Relaxed point defects in P5Ac6Te2Rb (P63/mmc)

Each is one defect in a periodic cell, named by the atoms that it adds and removes. Nearby atoms may have rearranged, and its site needn't be the most stable one. Unless it was free, the lattice is the bulk crystal's, which may come from another functional.

Rb in place of one P atom (Ac48P39Rb9Te16, charge +1, atomic moments summing to 0.4 μB), relaxed in r2SCAN:
112
Lattice="9.079 0 0 4.5395 7.8626 0 0 0 54.0662" pbc="T T T"
Rb 0.043 0.047 0.027
P 6.812 3.923 0.008
P 11.328 3.899 -0.001
P 9.059 7.856 -0.002
Ac 4.539 2.623 1.751
Ac 11.173 6.449 1.932
Ac 9.085 2.871 1.987
Ac 7.005 6.451 1.97
P 2.227 1.282 3.521
P 6.856 1.277 3.51
P 4.545 5.263 3.535
P 9.091 5.261 3.695
Ac 9.074 0.002 5.365
Ac 4.536 0.054 5.455
Ac 2.305 3.922 5.453
Ac 6.764 3.919 5.465
P 4.537 2.618 7.182
P 9.077 2.619 7.155
P 6.816 6.543 7.156
P 11.346 6.548 7.173
Ac 2.236 1.297 9.031
Ac 6.81 1.3 9.028
Ac 9.07 5.24 9.001
Ac 4.525 5.252 9.029
Te 4.537 0.003 10.963
Te 9.077 -0.001 10.996
Te 6.814 3.936 10.969
Te 11.347 3.931 10.966
Rb 4.541 2.622 13.581
Rb 9.08 2.629 13.59
Rb 11.342 6.55 13.588
Rb 6.817 6.551 13.589
Te 2.268 3.93 16.072
Te 6.806 3.93 16.073
Te 9.077 7.861 16.072
Te 13.616 7.86 16.07
Ac 2.258 1.301 18.077
Ac 6.799 1.301 18.078
Ac 4.529 5.234 18.077
Ac 9.068 5.234 18.077
P 4.531 2.616 19.842
P 9.071 2.616 19.842
P 6.801 6.545 19.844
P 11.34 6.545 19.844
Ac 4.536 0 21.652
Ac 9.075 0 21.652
Ac 6.805 3.927 21.656
Ac 11.345 3.927 21.656
P 2.266 1.304 23.436
P 6.805 1.304 23.436
P 4.536 5.242 23.433
P 9.075 5.242 23.433
Ac 4.538 2.623 25.235
Ac 9.078 2.623 25.235
Ac 6.808 6.548 25.239
Ac 11.348 6.548 25.239
P 4.539 0.002 27.026
P 9.079 0.002 27.026
P 2.27 3.928 27.031
P 6.809 3.928 27.031
Ac 2.271 1.307 28.822
Ac 6.81 1.307 28.822
Ac 4.541 5.245 28.817
Ac 9.08 5.245 28.817
P 4.543 2.626 30.621
P 9.083 2.626 30.62
P 6.813 6.552 30.625
P 11.352 6.552 30.624
Ac 0.004 0.004 32.402
Ac 4.543 0.004 32.402
Ac 2.274 3.931 32.405
Ac 6.813 3.931 32.405
P 2.278 1.315 34.217
P 6.818 1.315 34.217
P 4.548 5.249 34.215
P 9.088 5.249 34.216
Ac 4.55 2.629 35.982
Ac 9.09 2.629 35.982
Ac 6.82 6.56 35.984
Ac 11.361 6.56 35.983
Te 0.003 0.001 37.99
Te 2.272 3.934 37.986
Te 6.813 3.933 37.985
Te 9.083 7.862 37.986
Rb 2.277 1.312 40.474
Rb 6.804 1.311 40.476
Rb 4.541 5.233 40.474
Rb 9.077 5.239 40.481
Te 2.27 3.929 43.096
Te 6.81 3.926 43.1
Te 4.546 7.861 43.072
Te 9.08 7.856 43.099
Ac 9.097 2.609 45.039
Ac 6.812 6.56 45.042
Ac 11.383 6.563 45.033
Ac 4.551 2.621 45.063
P 2.276 1.313 46.902
P 6.803 1.316 46.905
P 4.54 5.238 46.908
P 9.087 5.243 46.892
Ac 6.857 3.942 48.605
Ac 11.318 3.939 48.614
Ac 9.086 7.81 48.612
Ac 4.544 7.855 48.702
P 4.542 2.612 50.386
P 9.068 2.589 50.529
P 6.759 6.572 50.546
P 11.389 6.575 50.549
Ac 2.464 1.414 52.115
Ac 6.616 1.392 52.108
Ac 4.522 5.012 52.108
Ac 9.073 5.228 52.319

Rb in place of one Te atom (Ac48P40Rb9Te15, charge +1, atomic moments summing to 0.6 μB), relaxed in r2SCAN:
112
Lattice="9.079 0 0 4.5395 7.8626 0 0 0 54.0662" pbc="T T T"
Ac 4.529 2.634 1.687
Ac 9.069 2.63 1.678
Ac 6.796 6.567 1.688
Ac 11.342 6.568 1.679
P 2.237 1.329 3.546
P 6.783 1.337 3.549
P 9.05 5.254 3.531
P 4.509 5.263 3.558
Ac 4.525 0.004 5.22
Ac 9.058 0.03 5.245
Ac 6.817 3.96 5.22
Ac 11.303 3.957 5.218
P 4.503 2.598 7.122
P 11.288 6.576 7.138
P 9.022 2.655 7.182
P 6.775 6.601 7.152
Ac 4.503 5.194 8.627
Ac 6.752 1.342 8.796
Ac 2.275 1.398 8.767
Ac 9.038 5.294 8.889
Te 6.699 3.98 10.913
Te 4.431 0.05 11.002
Te 11.379 4.067 10.961
Rb 4.696 6.897 11.973
Rb 4.507 2.616 13.601
Rb 9.085 2.719 13.591
Rb 10.978 6.458 13.823
Rb 7.3 6.326 13.893
Te 4.574 7.768 15.872
Te 6.836 3.831 16.13
Te 11.304 3.896 16.123
Te 4.548 0.054 16.235
Ac 2.224 1.283 18.15
Ac 4.542 5.197 18.102
Ac 6.862 1.263 18.166
Ac 9.071 5.221 18.189
P 4.532 2.574 19.836
P 9.074 2.594 19.895
P 6.772 6.522 19.864
P 11.371 6.509 19.865
Ac 2.289 3.912 21.733
Ac 6.803 3.914 21.734
Ac 4.547 7.843 21.743
Ac 9.085 7.852 21.725
P 2.275 1.284 23.465
P 6.799 1.286 23.463
P 4.538 5.218 23.472
P 9.076 5.219 23.45
Ac 4.548 2.614 25.313
Ac 9.088 2.616 25.306
Ac 6.821 6.543 25.312
Ac 11.355 6.543 25.311
P 2.268 3.917 27.058
P 6.814 3.916 27.058
P 9.081 7.849 27.059
P 4.54 7.851 27.053
Ac 2.28 1.309 28.888
Ac 6.821 1.309 28.888
Ac 4.551 5.242 28.885
Ac 9.09 5.242 28.888
P 4.545 2.617 30.643
P 9.085 2.616 30.644
P 6.814 6.547 30.644
P 11.356 6.546 30.644
Ac 0.015 0.007 32.461
Ac 4.555 0.006 32.459
Ac 2.284 3.937 32.461
Ac 6.824 3.937 32.461
P 2.282 1.314 34.23
P 6.82 1.314 34.23
P 4.551 5.245 34.23
P 9.09 5.246 34.229
Ac 4.561 2.635 36.042
Ac 9.101 2.635 36.041
Ac 6.831 6.567 36.041
Ac 11.37 6.566 36.041
Te 0.007 0.003 38.012
Te 4.547 0.002 38.013
Te 2.277 3.934 38.013
Te 6.817 3.935 38.013
Rb 2.274 1.317 40.543
Rb 6.813 1.317 40.542
Rb 4.543 5.249 40.542
Rb 9.084 5.249 40.544
Te 4.542 0.01 43.068
Te 9.079 0.009 43.067
Te 6.81 3.941 43.068
Te 11.351 3.941 43.069
Ac 4.553 2.64 45.045
Ac 9.092 2.64 45.043
Ac 6.822 6.573 45.043
Ac 11.363 6.573 45.045
P 2.271 1.328 46.846
P 6.814 1.329 46.85
P 4.544 5.259 46.849
P 9.081 5.258 46.845
Ac 4.543 0.014 48.62
Ac 9.084 0.014 48.623
Ac 6.814 3.947 48.623
Ac 11.353 3.947 48.622
P 4.532 2.637 50.429
P 9.074 2.638 50.438
P 6.806 6.571 50.439
P 11.34 6.57 50.43
Ac 2.268 1.323 52.19
Ac 6.806 1.322 52.192
Ac 4.537 5.253 52.19
Ac 9.077 5.253 52.191
P 4.523 0.018 54.025
P 9.063 0.014 54.014
P 6.791 3.948 54.016
P 11.335 3.951 54.026

Rb in place of one Te atom (Ac48P40Rb9Te15, charge +3), relaxed in r2SCAN:
112
Lattice="9.079 0 0 4.5395 7.8626 0 0 0 54.0662" pbc="T T T"
Ac 4.539 2.648 1.647
Ac 9.079 2.641 1.624
Ac 6.802 6.59 1.635
Ac 11.357 6.591 1.632
P 2.236 1.325 3.584
P 6.785 1.332 3.592
P 4.514 5.246 3.612
P 9.052 5.247 3.562
Ac 4.531 0.001 5.182
Ac 9.069 0.039 5.248
Ac 6.837 3.973 5.191
Ac 11.303 3.97 5.182
P 4.516 2.601 7.1
P 6.768 6.608 7.214
P 11.301 6.582 7.188
P 9.034 2.611 7.253
Ac 4.504 5.151 8.621
Ac 2.347 1.415 8.768
Ac 6.688 1.361 8.774
Ac 9.04 5.279 8.926
Te 6.683 3.967 10.9
Te 4.471 0.055 10.998
Te 11.397 4.049 10.953
Rb 4.618 6.819 12.104
Rb 4.512 2.601 13.718
Rb 9.08 2.735 13.705
Rb 10.932 6.433 13.932
Rb 7.3 6.354 13.963
Te 4.563 7.752 15.83
Te 6.83 3.837 16.15
Te 11.301 3.884 16.156
Te 4.539 0.067 16.279
Ac 4.541 5.201 18.134
Ac 2.22 1.286 18.194
Ac 6.861 1.273 18.201
Ac 9.07 5.224 18.232
P 4.528 2.574 19.841
P 9.07 2.597 19.91
P 6.765 6.523 19.872
P 11.373 6.515 19.871
Ac 2.292 3.919 21.757
Ac 6.804 3.921 21.758
Ac 4.549 7.844 21.769
Ac 9.087 7.855 21.751
P 2.276 1.288 23.469
P 6.798 1.29 23.465
P 4.538 5.219 23.48
P 9.076 5.218 23.453
Ac 4.55 2.614 25.325
Ac 9.09 2.616 25.32
Ac 6.824 6.548 25.322
Ac 11.356 6.549 25.322
P 2.27 3.92 27.055
P 6.815 3.92 27.057
P 4.542 7.849 27.052
P 9.083 7.849 27.06
Ac 2.279 1.311 28.883
Ac 6.821 1.311 28.883
Ac 4.55 5.242 28.883
Ac 9.09 5.241 28.885
P 4.545 2.616 30.632
P 9.085 2.616 30.635
P 6.814 6.548 30.634
P 11.356 6.548 30.634
Ac 0.011 0.004 32.439
Ac 4.55 0.004 32.438
Ac 2.281 3.935 32.438
Ac 6.82 3.935 32.438
P 2.279 1.312 34.212
P 6.817 1.312 34.211
P 4.548 5.243 34.212
P 9.087 5.244 34.211
Ac 4.553 2.63 36.018
Ac 9.093 2.631 36.017
Ac 6.823 6.561 36.017
Ac 11.362 6.561 36.017
Te 2.269 3.929 37.998
Te 6.809 3.929 37.998
Te 4.539 7.861 37.997
Te 9.079 7.86 37.998
Rb 2.27 1.314 40.487
Rb 6.808 1.314 40.487
Rb 4.539 5.245 40.486
Rb 9.079 5.245 40.487
Te 4.542 0.01 43.059
Te 9.081 0.008 43.06
Te 6.811 3.939 43.062
Te 11.353 3.94 43.062
Ac 4.56 2.647 44.996
Ac 9.099 2.647 44.995
Ac 6.829 6.58 44.995
Ac 11.369 6.58 44.995
P 2.27 1.324 46.861
P 6.81 1.324 46.861
P 4.54 5.253 46.861
P 9.08 5.253 46.86
Ac 4.553 0.026 48.564
Ac 9.093 0.027 48.565
Ac 6.824 3.961 48.566
Ac 11.362 3.961 48.567
P 4.533 2.63 50.458
P 9.072 2.63 50.461
P 6.802 6.566 50.46
P 11.34 6.567 50.46
Ac 2.279 1.344 52.136
Ac 6.815 1.344 52.138
Ac 4.547 5.267 52.134
Ac 9.086 5.269 52.139
P 9.063 0.007 54.049
P 4.523 0.008 54.061
P 6.789 3.946 54.057
P 11.335 3.948 54.059

Rb in place of one Te atom (Ac48P40Rb9Te15, charge +2, atomic moments summing to 0.3 μB), relaxed in r2SCAN:
112
Lattice="9.079 0 0 4.5395 7.8626 0 0 0 54.0662" pbc="T T T"
Ac 9.071 2.641 1.644
Ac 11.347 6.584 1.649
Ac 4.533 2.647 1.664
Ac 6.798 6.582 1.655
P 9.047 5.244 3.532
P 2.229 1.321 3.551
P 6.784 1.328 3.555
P 4.505 5.25 3.573
Ac 4.525 0.011 5.21
Ac 9.057 0.033 5.242
Ac 6.821 3.968 5.208
Ac 11.303 3.963 5.204
P 4.495 2.594 7.127
P 6.779 6.592 7.15
P 11.281 6.567 7.131
P 9.02 2.641 7.183
Ac 4.506 5.202 8.657
Ac 6.756 1.334 8.822
Ac 2.267 1.385 8.79
Ac 9.035 5.284 8.911
Te 6.691 3.976 10.9
Te 11.383 4.052 10.949
Te 4.443 0.052 10.993
Rb 4.673 6.888 12.053
Rb 4.511 2.609 13.67
Rb 9.086 2.726 13.672
Rb 7.295 6.342 13.95
Rb 10.969 6.448 13.888
Te 4.575 7.763 15.871
Te 6.837 3.835 16.148
Te 11.308 3.893 16.143
Te 4.549 0.06 16.258
Ac 4.545 5.199 18.133
Ac 2.227 1.285 18.184
Ac 6.866 1.266 18.197
Ac 9.075 5.222 18.221
P 4.533 2.573 19.849
P 9.075 2.595 19.909
P 6.772 6.521 19.876
P 11.373 6.51 19.878
Ac 9.088 7.852 21.744
Ac 2.292 3.914 21.752
Ac 6.808 3.917 21.753
Ac 4.551 7.846 21.763
P 2.276 1.284 23.472
P 6.8 1.286 23.468
P 4.539 5.218 23.477
P 9.078 5.218 23.457
Ac 4.552 2.616 25.323
Ac 9.09 2.617 25.316
Ac 6.824 6.545 25.322
Ac 11.358 6.545 25.322
P 2.269 3.917 27.057
P 6.815 3.916 27.06
P 9.082 7.85 27.059
P 4.542 7.851 27.053
Ac 2.282 1.31 28.89
Ac 6.822 1.31 28.889
Ac 4.551 5.244 28.886
Ac 9.092 5.243 28.889
P 4.546 2.618 30.641
P 9.086 2.616 30.642
P 6.814 6.546 30.642
P 11.357 6.547 30.643
Ac 0.014 0.006 32.453
Ac 4.553 0.006 32.452
Ac 2.283 3.936 32.454
Ac 6.823 3.936 32.454
P 2.282 1.314 34.229
P 6.82 1.313 34.229
P 4.551 5.246 34.228
P 9.09 5.246 34.228
Ac 4.558 2.633 36.026
Ac 9.097 2.633 36.025
Ac 6.828 6.564 36.026
Ac 11.367 6.564 36.026
Te 0.006 0.002 38.008
Te 4.546 0.002 38.008
Te 2.276 3.934 38.008
Te 6.815 3.934 38.007
Rb 2.273 1.316 40.482
Rb 6.812 1.316 40.481
Rb 4.543 5.246 40.481
Rb 9.082 5.247 40.482
Te 4.541 0.008 43.062
Te 9.079 0.008 43.063
Te 6.81 3.939 43.062
Te 11.349 3.939 43.062
Ac 4.557 2.646 45.008
Ac 9.096 2.646 45.008
Ac 6.827 6.577 45.007
Ac 11.365 6.577 45.007
P 2.268 1.322 46.857
P 6.809 1.321 46.858
P 4.537 5.254 46.858
P 9.079 5.253 46.859
Ac 4.547 0.025 48.585
Ac 9.088 0.025 48.586
Ac 6.817 3.957 48.583
Ac 11.358 3.955 48.586
P 4.531 2.63 50.447
P 9.067 2.632 50.449
P 6.8 6.562 50.448
P 11.337 6.564 50.446
Ac 2.272 1.338 52.153
Ac 6.809 1.336 52.157
Ac 4.539 5.266 52.155
Ac 9.081 5.267 52.158
P 4.518 0.009 54.038
P 9.062 0.006 54.028
P 6.786 3.943 54.032
P 11.332 3.943 54.034

Rb in place of one Ac atom (Ac47P40Rb9Te16, charge -2), relaxed in r2SCAN:
112
Lattice="9.079 0 0 4.5395 7.8626 0 0 0 54.0662" pbc="T T T"
Ac 4.516 2.605 1.812
Ac 9.063 2.607 1.819
Ac 6.792 6.531 1.816
Ac 11.335 6.534 1.819
P 2.266 1.305 3.536
P 6.808 1.277 3.475
P 4.513 5.26 3.478
P 9.095 5.256 3.47
Ac 6.792 3.912 5.345
Ac 2.244 3.881 5.442
Ac 9.033 7.853 5.443
Ac 13.612 7.853 5.431
P 4.624 2.669 7.036
P 8.971 2.677 7.045
P 6.803 6.428 7.042
P 11.343 6.544 7.168
Rb 2.247 1.296 9.035
Ac 6.785 1.307 8.974
Ac 4.533 5.208 8.974
Ac 9.053 5.224 8.975
Te 6.813 3.929 10.976
Te 11.357 4.071 11.049
Te 9.194 7.81 11.05
Te 13.502 7.788 11.055
Rb 4.531 2.62 13.436
Rb 9.105 2.614 13.425
Rb 6.819 6.571 13.428
Rb 11.342 6.553 13.569
Te 0.007 0.002 16.12
Te 4.529 0.003 16.126
Te 2.269 3.918 16.127
Te 6.811 3.931 16.091
Ac 2.255 1.299 18.091
Ac 6.796 1.303 18.071
Ac 4.53 5.229 18.071
Ac 9.06 5.228 18.073
P 4.54 2.617 19.904
P 9.07 2.616 19.906
P 6.805 6.54 19.907
P 11.345 6.544 19.895
Ac 6.802 3.928 21.677
Ac 11.342 3.931 21.672
Ac 9.074 7.861 21.671
Ac 13.608 7.859 21.673
P 2.268 1.305 23.48
P 6.808 1.303 23.485
P 4.536 5.239 23.483
P 9.08 5.239 23.482
Ac 4.536 2.622 25.257
Ac 9.076 2.623 25.257
Ac 6.806 6.551 25.258
Ac 11.345 6.551 25.261
P 0.002 0.002 27.065
P 4.54 0.002 27.065
P 2.271 3.928 27.067
P 6.81 3.929 27.066
Ac 2.27 1.308 28.84
Ac 6.81 1.308 28.839
Ac 4.54 5.243 28.837
Ac 9.08 5.243 28.837
P 4.545 2.628 30.646
P 9.084 2.628 30.646
P 6.814 6.556 30.648
P 11.354 6.556 30.648
Ac 0.006 0.001 32.418
Ac 4.545 0.001 32.418
Ac 2.276 3.93 32.419
Ac 6.815 3.93 32.419
P 2.28 1.321 34.224
P 6.819 1.321 34.224
P 4.549 5.254 34.223
P 9.089 5.254 34.223
Ac 4.554 2.63 36.003
Ac 9.094 2.63 36.003
Ac 6.825 6.561 36.003
Ac 11.364 6.561 36.003
Te 0.005 0.004 37.984
Te 4.545 0.004 37.984
Te 2.274 3.937 37.984
Te 6.815 3.937 37.983
Rb 2.273 1.316 40.586
Rb 6.812 1.314 40.585
Rb 4.542 5.247 40.586
Rb 9.082 5.247 40.586
Te 0.008 0.008 43.052
Te 4.545 0.008 43.052
Te 2.277 3.938 43.054
Te 6.814 3.938 43.058
Ac 4.548 2.63 45.089
Ac 9.091 2.631 45.089
Ac 6.82 6.565 45.088
Ac 11.36 6.564 45.087
P 2.283 1.325 46.835
P 6.823 1.324 46.831
P 4.553 5.258 46.83
P 9.093 5.258 46.829
Ac 4.537 -0.001 48.695
Ac 2.267 3.929 48.694
Ac 6.807 3.929 48.695
Ac 13.615 7.862 48.693
P 4.548 2.634 50.407
P 9.084 2.634 50.41
P 6.816 6.557 50.409
P 11.356 6.56 50.414
Ac 2.26 1.299 52.287
Ac 6.799 1.296 52.289
Ac 4.528 5.235 52.291
Ac 9.068 5.234 52.287
P 0.007 0.01 53.973
P 4.534 0.011 53.981
P 2.271 3.924 53.978
P 6.811 3.931 53.995

Rb in place of one Ac atom (Ac47P40Rb9Te16, charge -1, atomic moments summing to 0.6 μB), loosely relaxed in r2SCAN:
112
Lattice="9.079 0 0 4.5395 7.8626 0 0 0 54.0662" pbc="T T T"
Ac 4.522 2.602 1.771
Ac 9.064 2.605 1.774
Ac 6.795 6.537 1.781
Ac 11.337 6.542 1.788
P 2.264 1.307 3.533
P 6.812 1.278 3.491
P 9.094 5.249 3.474
P 4.512 5.258 3.486
Ac 6.797 3.919 5.317
Ac 2.247 3.881 5.396
Ac 4.55 7.859 5.382
Ac 9.03 7.854 5.388
P 4.609 2.654 7.024
P 8.976 2.68 7.065
P 6.81 6.428 7.071
P 11.347 6.548 7.141
Ac 6.768 1.343 8.867
Ac 4.549 5.174 8.864
Ac 9.074 5.235 8.909
Rb 2.233 1.293 9.095
Te 6.832 3.94 10.94
Te 11.4 4.124 11.089
Te 13.376 7.711 11.08
Te 9.263 7.824 11.084
Rb 4.567 2.642 13.446
Rb 9.101 2.622 13.42
Rb 6.826 6.56 13.423
Rb 11.291 6.524 13.696
Te 0.018 0.009 16.129
Te 4.509 0.016 16.15
Te 2.268 3.898 16.15
Te 6.818 3.934 16.105
Ac 2.25 1.296 18.113
Ac 6.797 1.303 18.076
Ac 4.532 5.227 18.076
Ac 9.062 5.228 18.084
P 4.541 2.62 19.91
P 9.067 2.621 19.915
P 6.804 6.541 19.915
P 11.347 6.55 19.898
Ac 6.802 3.925 21.68
Ac 11.344 3.929 21.673
Ac 9.076 7.856 21.674
Ac 13.61 7.855 21.677
P 2.27 1.311 23.482
P 6.809 1.308 23.487
P 4.537 5.242 23.488
P 9.081 5.241 23.487
Ac 4.538 2.618 25.263
Ac 9.079 2.619 25.263
Ac 6.809 6.552 25.261
Ac 11.348 6.551 25.264
P 0.002 0 27.062
P 4.541 0 27.061
P 2.271 3.933 27.06
P 6.81 3.933 27.059
Ac 2.273 1.314 28.843
Ac 6.812 1.313 28.843
Ac 4.542 5.243 28.845
Ac 9.081 5.243 28.844
P 4.543 2.623 30.635
P 9.082 2.623 30.635
P 6.812 6.556 30.633
P 11.351 6.556 30.634
Ac 0.007 0.006 32.434
Ac 4.546 0.006 32.435
Ac 2.277 3.938 32.434
Ac 6.816 3.939 32.433
P 2.277 1.317 34.213
P 6.817 1.317 34.213
P 4.547 5.248 34.214
P 9.087 5.248 34.214
Ac 4.556 2.635 36.025
Ac 9.095 2.634 36.025
Ac 6.825 6.567 36.024
Ac 11.365 6.567 36.025
Te 0.004 0.004 37.988
Te 4.543 0.004 37.988
Te 2.273 3.935 37.988
Te 6.814 3.935 37.988
Rb 2.272 1.313 40.6
Rb 6.811 1.313 40.601
Rb 4.541 5.245 40.601
Rb 9.081 5.244 40.602
Te 0.005 0.005 43.063
Te 4.544 0.006 43.063
Te 2.274 3.934 43.063
Te 6.815 3.935 43.061
Ac 4.549 2.631 45.092
Ac 9.087 2.631 45.091
Ac 6.819 6.56 45.091
Ac 11.358 6.561 45.09
P 2.28 1.323 46.839
P 6.822 1.321 46.837
P 4.549 5.258 46.836
P 9.092 5.257 46.835
Ac 4.536 0 48.686
Ac 2.268 3.929 48.688
Ac 6.806 3.93 48.685
Ac 13.615 7.861 48.686
P 4.548 2.631 50.412
P 9.079 2.633 50.414
P 6.815 6.555 50.417
P 11.351 6.56 50.424
Ac 2.26 1.303 52.266
Ac 6.8 1.301 52.272
Ac 4.528 5.234 52.268
Ac 9.068 5.232 52.267
P 0.007 0.005 53.975
P 4.53 0.009 53.983
P 2.272 3.924 53.989
P 6.807 3.933 54.004

Ac in place of one P atom (Ac49P39Rb8Te16, charge +2), loosely relaxed in r2SCAN:
112
Lattice="9.079 0 0 4.5395 7.8626 0 0 0 54.0662" pbc="T T T"
Ac 4.622 2.675 1.607
Ac 6.96 6.639 1.571
Ac 11.437 6.604 1.611
Ac 9.2 2.691 1.67
P 4.524 5.233 3.414
P 2.421 1.392 3.487
P 9.227 5.324 3.485
P 7.027 1.423 3.836
Ac 6.789 4.294 4.969
Ac 4.86 7.66 4.975
Ac 4.565 0.011 5.258
Ac 2.327 3.968 5.268
Ac 7.669 1.792 6.88
P 6.891 6.578 7.129
P 4.742 2.569 7.202
P 11.402 6.738 7.205
Ac 4.602 5.289 8.837
Ac 2.283 1.307 8.869
Ac 9.093 5.243 8.875
Ac 6.199 0.977 9.798
Te 9.056 0.109 10.838
Te 6.865 3.886 10.849
Te 2.333 3.96 10.856
Te 8.532 7.533 11.347
Rb 4.447 2.582 13.741
Rb 9.112 2.649 13.676
Rb 11.275 6.492 13.737
Rb 6.509 6.385 13.846
Te 8.987 0.008 16.146
Te 6.763 3.85 16.144
Te 11.318 3.915 16.136
Te 8.989 7.807 16.104
Ac 2.217 1.279 18.157
Ac 6.728 1.263 18.175
Ac 4.496 5.218 18.171
Ac 9.024 5.207 18.157
P 4.481 2.596 19.908
P 9.022 2.585 19.898
P 6.766 6.524 19.903
P 11.297 6.51 19.907
Ac 6.781 3.915 21.733
Ac 11.316 3.913 21.732
Ac 9.048 7.847 21.738
Ac 13.589 7.849 21.732
P 2.241 1.289 23.49
P 6.781 1.292 23.488
P 4.511 5.224 23.487
P 9.049 5.225 23.49
Ac 4.526 2.616 25.299
Ac 9.065 2.615 25.3
Ac 6.794 6.544 25.301
Ac 11.336 6.545 25.3
P 6.797 3.922 27.07
P 11.337 3.923 27.069
P 9.068 7.856 27.069
P 13.606 7.856 27.07
Ac 2.267 1.309 28.868
Ac 6.806 1.309 28.868
Ac 4.536 5.241 28.868
Ac 9.076 5.242 28.867
P 4.538 2.621 30.648
P 9.079 2.621 30.648
P 6.808 6.551 30.648
P 11.348 6.551 30.648
Ac 0.004 0.005 32.436
Ac 4.544 0.005 32.437
Ac 2.274 3.935 32.437
Ac 6.814 3.934 32.437
P 2.278 1.316 34.228
P 6.818 1.316 34.229
P 4.548 5.249 34.227
P 9.087 5.249 34.228
Ac 4.554 2.634 36.008
Ac 9.094 2.633 36.008
Ac 6.824 6.563 36.008
Ac 11.364 6.563 36.008
Te 0.007 0.004 38.001
Te 4.546 0.004 38.001
Te 2.276 3.935 38.002
Te 6.816 3.935 38.002
Rb 2.289 1.321 40.458
Rb 6.829 1.321 40.458
Rb 4.559 5.252 40.458
Rb 9.098 5.252 40.458
Te 0.044 0.023 43.053
Te 4.584 0.025 43.055
Te 2.314 3.955 43.054
Te 6.852 3.955 43.053
Ac 4.603 2.662 44.995
Ac 9.143 2.663 44.993
Ac 6.874 6.594 44.993
Ac 11.412 6.594 44.994
P 4.599 5.277 46.849
P 2.326 1.34 46.852
P 6.868 1.342 46.853
P 9.134 5.275 46.851
Ac 0.072 0.045 48.572
Ac 4.615 0.049 48.572
Ac 2.347 3.98 48.566
Ac 6.88 3.978 48.571
P 4.607 2.662 50.436
P 9.153 2.664 50.429
P 6.881 6.589 50.443
P 11.419 6.587 50.438
Ac 2.351 1.369 52.125
Ac 6.909 1.37 52.134
Ac 4.632 5.299 52.14
Ac 9.17 5.289 52.127
P 0.08 0.059 54.024
P 4.643 0.06 54.006
P 2.354 3.974 54.016
P 6.903 3.967 54.029

Ac in place of one P atom (Ac49P39Rb8Te16, charge -2), loosely relaxed in r2SCAN:
112
Lattice="9.079 0 0 4.5395 7.8626 0 0 0 54.0662" pbc="T T T"
Ac 0.02 0.007 0.018
P 2.268 3.928 -0.002
P 6.813 3.933 0.005
P 9.08 7.86 -0.001
Ac 4.537 2.617 1.76
Ac 9.109 2.799 1.909
Ac 6.984 6.484 1.914
Ac 11.185 6.454 1.889
P 6.81 1.319 3.631
P 4.549 5.236 3.626
P 2.31 1.33 3.675
P 9.091 5.245 3.674
Ac 0.012 0.003 5.342
Ac 4.552 0.041 5.412
Ac 2.316 3.915 5.415
Ac 6.767 3.905 5.413
P 4.545 2.619 7.244
P 9.072 2.615 7.216
P 6.806 6.544 7.22
P 11.348 6.547 7.225
Ac 2.255 1.299 8.982
Ac 6.81 1.3 8.989
Ac 4.533 5.239 8.988
Ac 9.071 5.231 8.972
Te 0.003 0 11.009
Te 2.269 3.927 10.996
Te 6.811 3.929 11.001
Te 9.077 7.861 10.993
Rb 4.535 2.616 13.529
Rb 9.076 2.62 13.538
Rb 6.809 6.545 13.537
Rb 11.342 6.546 13.538
Te 2.266 3.924 16.083
Te 6.805 3.925 16.083
Te 4.535 7.855 16.08
Te 9.074 7.857 16.084
Ac 2.253 1.302 18.086
Ac 6.794 1.302 18.086
Ac 4.524 5.234 18.085
Ac 9.064 5.234 18.086
P 4.528 2.607 19.859
P 9.067 2.608 19.86
P 6.797 6.537 19.861
P 11.337 6.537 19.861
Ac 4.531 0.004 21.677
Ac 9.071 0.004 21.677
Ac 6.801 3.932 21.679
Ac 11.341 3.932 21.679
P 2.263 1.301 23.446
P 6.803 1.301 23.446
P 4.533 5.236 23.444
P 9.073 5.236 23.444
Ac 4.537 2.625 25.244
Ac 9.076 2.625 25.244
Ac 6.807 6.552 25.248
Ac 11.346 6.552 25.248
P 4.539 0.002 27.029
P 9.079 0.002 27.029
P 2.27 3.929 27.032
P 6.809 3.929 27.032
Ac 2.272 1.306 28.816
Ac 6.812 1.306 28.816
Ac 4.542 5.242 28.813
Ac 9.082 5.242 28.812
P 4.546 2.63 30.615
P 9.085 2.63 30.616
P 6.816 6.558 30.618
P 11.355 6.558 30.619
Ac 2.277 3.927 32.386
Ac 6.817 3.927 32.386
Ac 4.547 7.861 32.384
Ac 9.087 7.861 32.384
P 2.281 1.323 34.203
P 6.821 1.323 34.203
P 4.551 5.256 34.201
P 9.09 5.256 34.201
Ac 4.555 2.628 35.974
Ac 9.094 2.628 35.975
Ac 6.824 6.559 35.976
Ac 11.364 6.559 35.976
Te 0.005 0.006 37.983
Te 4.544 0.005 37.98
Te 2.274 3.938 37.98
Te 6.813 3.937 37.979
Rb 2.276 1.315 40.528
Rb 6.811 1.314 40.527
Rb 4.543 5.242 40.527
Rb 9.083 5.245 40.532
Te 4.538 7.861 43.05
Te 4.541 0.001 43.067
Te 2.272 3.93 43.065
Te 6.807 3.931 43.061
Ac 4.548 2.628 45.089
Ac 9.086 2.619 45.075
Ac 6.809 6.562 45.075
Ac 11.366 6.562 45.08
P 2.274 1.314 46.84
P 6.813 1.318 46.842
P 4.548 5.242 46.844
P 9.075 5.24 46.82
Ac 11.304 3.946 48.65
Ac 6.85 3.953 48.66
Ac 9.07 7.818 48.653
Ac 13.607 7.855 48.719
P 4.531 2.615 50.395
P 9.074 2.622 50.437
P 6.81 6.543 50.432
P 11.311 6.529 50.39
Ac 2.444 1.408 52.17
Ac 6.649 1.362 52.164
Ac 4.502 5.077 52.166
Ac 9.074 5.238 52.3
